Relaxed structures: Fm-3m KCl(100) on P-3m1 CaMg2As2(0001)

5 cells of KCl(100) on 6 of CaMg2As2(0001), with [011] along [11-20]; the film is strained by +2.1% and −1.8% in the plane and +0.2% along its normal. The learned potential PET-MAD placed the film on the substrate, for up to three pairs of terminations. DFT then relaxed up to 6 Å on each side of the interface, with the rest of the substrate held and the rest of the film rigid, and the same atoms of each slab alone.

The interface (36 As, 18 Ca, 30 Cl, 30 K and 36 Mg atoms), relaxed in r2SCAN+rVV10:
150
Lattice="4.3354 0 0 0 22.5276 0 0 0 50.4" pbc="T T F"
Mg 2.165 1.256 6.502
Mg 4.333 5.011 6.502
Mg 2.165 8.765 6.502
Mg 4.333 12.52 6.502
Mg 2.165 16.274 6.502
Mg 4.333 20.029 6.502
As 4.334 2.506 7.121
As 2.166 6.261 7.121
As 4.334 10.015 7.121
As 2.166 13.77 7.121
As 4.334 17.525 7.121
As 2.166 21.279 7.121
Ca 0.004 0.004 8.955
Ca 2.171 3.759 8.955
Ca 0.004 7.513 8.955
Ca 2.171 11.268 8.955
Ca 0.004 15.023 8.955
Ca 2.171 18.777 8.955
As 2.168 1.251 10.703
As 0 5.006 10.703
As 2.168 8.76 10.703
As 0 12.515 10.703
As 2.168 16.269 10.703
As 0 20.024 10.703
Mg 0 2.503 11.521
Mg 2.168 6.258 11.521
Mg 0 10.012 11.521
Mg 2.168 13.767 11.521
Mg 0 17.521 11.521
Mg 2.168 21.276 11.521
Mg 2.168 1.252 13.423
Mg 0 5.006 13.423
Mg 2.168 8.761 13.423
Mg 0 12.515 13.423
Mg 2.168 16.27 13.423
Mg 0 20.024 13.423
As 0 2.503 14.242
As 2.168 6.258 14.242
As 0 10.012 14.242
As 2.168 13.767 14.242
As 0 17.521 14.242
As 2.168 21.276 14.242
Ca 0 0 16.022
Ca 2.168 3.755 16.022
Ca 0 7.509 16.022
Ca 2.168 11.264 16.022
Ca 0 15.018 16.022
Ca 2.168 18.773 16.022
As 2.168 1.252 17.802
As 0 5.006 17.802
As 2.168 8.761 17.802
As 0 12.515 17.802
As 2.168 16.27 17.802
As 0 20.024 17.802
Mg 0 2.503 18.62
Mg 2.168 6.258 18.62
Mg 0 10.012 18.62
Mg 2.168 13.767 18.62
Mg 0 17.521 18.62
Mg 2.168 21.276 18.62
Mg 2.168 1.252 20.522
Mg 0 5.006 20.522
Mg 2.168 8.761 20.522
Mg 0 12.515 20.522
Mg 2.168 16.27 20.522
Mg 0 20.024 20.522
As 0 2.52 21.299
As 4.328 17.51 21.323
As 2.164 21.267 21.32
As 2.171 6.257 21.355
As 4.335 10.011 21.363
As 2.173 13.774 21.365
Ca 4.32 0.084 22.949
Ca 2.139 18.69 23.044
Ca 2.19 3.754 23.125
Ca 0.009 7.479 23.185
Ca 2.168 11.255 23.18
Ca 0.024 15.031 23.161
As 2.041 1.253 24.752
As 0.04 20.075 24.75
As 0.158 4.848 25.039
As 0.153 12.544 25.043
As 2.002 16.386 25.042
Mg 2.219 21.311 25.047
As 2.045 8.69 25.053
Mg 4.182 2.28 25.669
Mg 2.372 6.144 25.713
Mg 2.374 13.9 25.7
Mg 4.116 17.721 25.708
Mg 4.165 10.019 25.753
K 0.96 21.263 28.138
Cl 3.736 1.45 28.206
K 1.427 3.645 28.318
Cl 3.543 18.665 28.266
Cl 3.28 5.93 28.425
K 1.197 8.011 28.421
Cl 3.466 10.13 28.373
K 1.195 12.224 28.42
Cl 3.326 14.338 28.385
K 1.341 16.515 28.465
Cl 1.282 21.347 31.285
K 3.457 1.131 31.357
Cl 1.287 3.383 31.441
K 3.442 19.054 31.4
K 3.441 5.641 31.486
Cl 1.261 7.885 31.506
K 3.428 10.096 31.5
Cl 1.259 12.322 31.498
K 3.43 14.546 31.494
Cl 1.27 16.801 31.507
Cl 3.441 1.084 34.574
K 1.274 3.337 34.574
Cl 3.441 5.589 34.574
K 1.274 7.842 34.574
Cl 3.441 10.095 34.574
K 1.274 12.348 34.574
Cl 3.441 14.6 34.574
K 1.274 16.853 34.574
Cl 3.441 19.106 34.574
K 1.274 21.359 34.574
K 3.441 1.084 37.7
Cl 1.274 3.337 37.7
K 3.441 5.589 37.7
Cl 1.274 7.842 37.7
K 3.441 10.095 37.7
Cl 1.274 12.348 37.7
K 3.441 14.6 37.7
Cl 1.274 16.853 37.7
K 3.441 19.106 37.7
Cl 1.274 21.359 37.7
Cl 3.436 1.083 40.827
K 1.284 3.345 40.829
Cl 3.436 5.588 40.827
K 1.284 7.85 40.829
Cl 3.436 10.094 40.827
K 1.284 12.355 40.829
Cl 3.436 14.599 40.827
K 1.284 16.861 40.829
Cl 3.436 19.105 40.827
K 1.284 21.367 40.829
K 3.442 1.083 43.933
Cl 1.273 3.334 43.949
K 3.442 5.589 43.933
Cl 1.273 7.84 43.949
K 3.442 10.094 43.933
Cl 1.273 12.345 43.949
K 3.442 14.6 43.933
Cl 1.273 16.851 43.949
K 3.442 19.105 43.933
Cl 1.273 21.356 43.949

The strained slab of Fm-3m KCl(100) alone (30 Cl and 30 K atoms), relaxed in r2SCAN+rVV10:
60
Lattice="4.3354 0 0 0 22.5276 0 0 0 28.8" pbc="T T F"
Cl 3.441 1.082 6.592
K 1.271 3.331 6.617
Cl 3.444 5.586 6.595
K 1.274 7.837 6.621
Cl 3.443 10.091 6.596
K 1.258 12.345 6.623
Cl 3.427 14.599 6.592
K 1.27 16.851 6.61
Cl 3.435 19.105 6.593
K 1.274 21.357 6.619
K 3.442 1.083 9.707
Cl 1.273 3.331 9.712
K 3.441 5.58 9.708
Cl 1.281 7.84 9.71
K 3.449 10.093 9.707
Cl 1.272 12.349 9.709
K 3.44 14.6 9.708
Cl 1.269 16.852 9.709
K 3.44 19.108 9.706
Cl 1.271 21.36 9.708
Cl 3.444 1.082 12.833
K 1.276 3.334 12.833
Cl 3.444 5.587 12.833
K 1.276 7.84 12.833
Cl 3.444 10.093 12.833
K 1.276 12.345 12.833
Cl 3.444 14.598 12.833
K 1.276 16.851 12.833
Cl 3.444 19.104 12.833
K 1.276 21.357 12.833
K 3.444 1.082 15.96
Cl 1.276 3.334 15.96
K 3.444 5.587 15.96
Cl 1.276 7.84 15.96
K 3.444 10.093 15.96
Cl 1.276 12.345 15.96
K 3.444 14.598 15.96
Cl 1.276 16.851 15.96
K 3.444 19.104 15.96
Cl 1.276 21.357 15.96
Cl 3.439 1.08 19.086
K 1.287 3.342 19.088
Cl 3.439 5.586 19.086
K 1.287 7.848 19.088
Cl 3.439 10.091 19.086
K 1.287 12.353 19.088
Cl 3.439 14.597 19.086
K 1.287 16.859 19.088
Cl 3.439 19.102 19.086
K 1.287 21.364 19.088
K 3.444 1.081 22.192
Cl 1.275 3.332 22.208
K 3.444 5.587 22.192
Cl 1.275 7.837 22.208
K 3.444 10.092 22.192
Cl 1.275 12.343 22.208
K 3.444 14.598 22.192
Cl 1.275 16.848 22.208
K 3.444 19.103 22.192
Cl 1.275 21.354 22.208
